Relaxed structures from a DFT study of Ge on Si's site next to interstitial H in Si3N4 (P63/m)

They can include metastable forms and reference structures, such as a clean host or a free molecule. Learned potentials proposed many of the starting structures, and made any amorphous part.

A periodic cell (GeHN96Si71, charge -1), relaxed in r2SCAN:
169
Lattice="0 -13.173 0 11.4081 -6.5865 0 -3.8027 6.5865 11.6245" pbc="T T T"
N 8.651 -15.38 0.721
Si 5.402 -14.686 0.733
Si 10.093 -14.382 0.736
N 5.222 -12.954 0.729
N 8.831 -11.278 0.703
N 1.378 -11.241 0.723
Si -0.195 -10.53 0.723
Si 7.356 -10.436 0.697
N 0.051 -8.832 0.701
N 4.816 -8.743 0.72
N 7.6 -8.734 0.715
Si 1.617 -8.114 0.723
Si 9.201 -8.098 0.73
Si 6.212 -7.715 0.725
N 1.434 -6.394 0.725
N 9.016 -6.372 0.726
N 5.183 -4.607 0.72
Si 3.595 -3.909 0.726
N 3.81 -2.191 0.72
N 1.017 -2.132 0.715
Si 2.432 -1.148 0.717
N 10.401 -17.597 2.18
Si 7.829 -15.846 2.182
N 6.217 -15.185 2.181
N 10.122 -13.49 2.182
N 2.42 -13.383 2.178
Ge 8.383 -12.594 2.181
Si 5.188 -11.994 2.179
Si 2.218 -11.667 2.177
H 10.598 -11.27 2.18
N 3.795 -10.973 2.179
N 6.5 -10.85 2.18
Si 4.027 -9.26 2.18
N 2.444 -8.562 2.18
N 10.041 -8.535 2.179
N 6.178 -6.772 2.181
Si 1.398 -5.441 2.181
Si 8.989 -5.428 2.18
Si 6.013 -5.047 2.183
N 2.817 -4.423 2.181
N 7.609 -4.39 2.181
N 0.132 -4.322 2.18
Si 0.225 -2.634 2.179
N 8.651 -15.38 3.643
Si 5.403 -14.687 3.628
Si 10.092 -14.382 3.627
N 5.222 -12.954 3.63
N 1.377 -11.241 3.631
Si -0.196 -10.53 3.637
N 4.816 -8.743 3.64
N 7.6 -8.734 3.644
Si 1.617 -8.113 3.637
Si 9.2 -8.098 3.629
Si 6.212 -7.715 3.638
N 1.434 -6.394 3.636
N 9.016 -6.371 3.635
N 5.184 -4.607 3.646
Si 3.596 -3.909 3.635
N 3.81 -2.191 3.639
N 1.017 -2.132 3.642
Si 2.432 -1.148 3.638
N 8.831 -11.278 3.658
Si 7.357 -10.435 3.663
N 0.051 -8.832 3.661
Si -1.639 -5.091 5.015
Si 5.172 -12.006 5.089
Si 2.209 -11.659 5.089
N 3.788 -10.973 5.086
N 6.511 -10.924 5.111
Si 4.02 -9.259 5.094
N 2.439 -8.557 5.098
N -1.385 -6.819 5.07
N 6.187 -6.782 5.099
Si 1.359 -5.429 5.074
Si 8.984 -5.432 5.09
Si 6.013 -5.059 5.101
N -0.031 -4.396 5.063
N 2.771 -4.404 5.084
N 7.605 -4.39 5.099
Si 0.202 -2.683 5.074
Si 7.822 -2.675 5.088
N -1.38 -1.967 5.084
N 6.238 -1.962 5.085
N 2.413 -0.203 5.094
N -1.014 2.162 5.091
N 8.626 -15.353 6.544
N 5.211 -12.965 6.538
N 1.37 -11.208 6.54
N 8.965 -11.227 6.522
Si -0.213 -10.5 6.542
Si 7.389 -10.5 6.538
N 0.002 -8.787 6.547
N 4.818 -8.753 6.549
N 7.604 -8.781 6.545
Si 1.591 -8.103 6.541
Si 9.193 -8.107 6.537
Si -1.379 -7.742 6.53
Si 6.225 -7.739 6.548
N 1.403 -6.378 6.535
N 9.008 -6.381 6.543
Si 3.586 -3.913 6.537
N 1.015 -2.179 6.531
N 3.803 -2.196 6.538
Si 5.395 -1.517 6.537
Si 2.42 -1.16 6.538
N 5.173 -4.613 6.552
Si 5.182 -12.016 7.992
N 3.799 -10.975 7.99
N 6.582 -10.996 7.997
Si 4.012 -9.257 7.996
N 2.427 -8.552 7.997
N -1.409 -6.797 7.987
N 6.199 -6.792 8.001
Si 1.376 -5.429 7.987
Si -1.601 -5.072 7.97
Si 6.002 -5.068 8.016
N -0.007 -4.391 7.986
N 2.776 -4.408 7.987
N 7.597 -4.391 8.001
Si 0.206 -2.675 7.985
Si 7.814 -2.676 7.996
N -1.377 -1.967 7.989
N 6.23 -1.967 7.992
N 2.391 -0.205 7.989
Si -2.431 1.154 7.998
Si 2.208 1.52 7.991
N -1.025 2.174 7.994
Si 7.397 -10.501 9.443
N 0 -8.784 9.445
N 4.824 -8.762 9.447
N 7.608 -8.786 9.441
Si 1.591 -8.102 9.449
Si -1.383 -7.746 9.439
N 1.408 -6.378 9.444
N -2.43 -4.624 9.435
Si 3.584 -3.914 9.445
N 1.015 -2.168 9.434
N 3.801 -2.194 9.437
Si -2.211 -1.518 9.445
Si 5.391 -1.521 9.446
Si 2.42 -1.155 9.441
N 5.205 0.205 9.443
N 1.369 1.974 9.442
Si -0.219 2.674 9.448
N -2.787 4.406 9.45
Si 6.229 -7.74 9.457
N 5.161 -4.639 9.464
N -2.399 0.208 9.45
Si 5.183 -12.018 10.896
N 3.802 -10.977 10.889
N 6.592 -11.011 10.894
Si 4.02 -9.26 10.901
N 2.435 -8.549 10.901
N -1.39 -6.791 10.885
N 6.222 -6.818 10.917
Si 1.368 -5.419 10.893
Si -1.594 -5.073 10.886
N -0.014 -4.387 10.897
N 7.574 -4.396 10.922
N 2.708 -4.337 10.873
Si 0.217 -2.674 10.89
Si 7.807 -2.683 10.907
N -1.364 -1.971 10.887
N 6.225 -1.968 10.899
N 2.383 -0.195 10.889
Si -2.445 1.157 10.911
Si 2.21 1.527 10.893
N -1.033 2.182 10.901
Si 5.966 -5.091 10.971
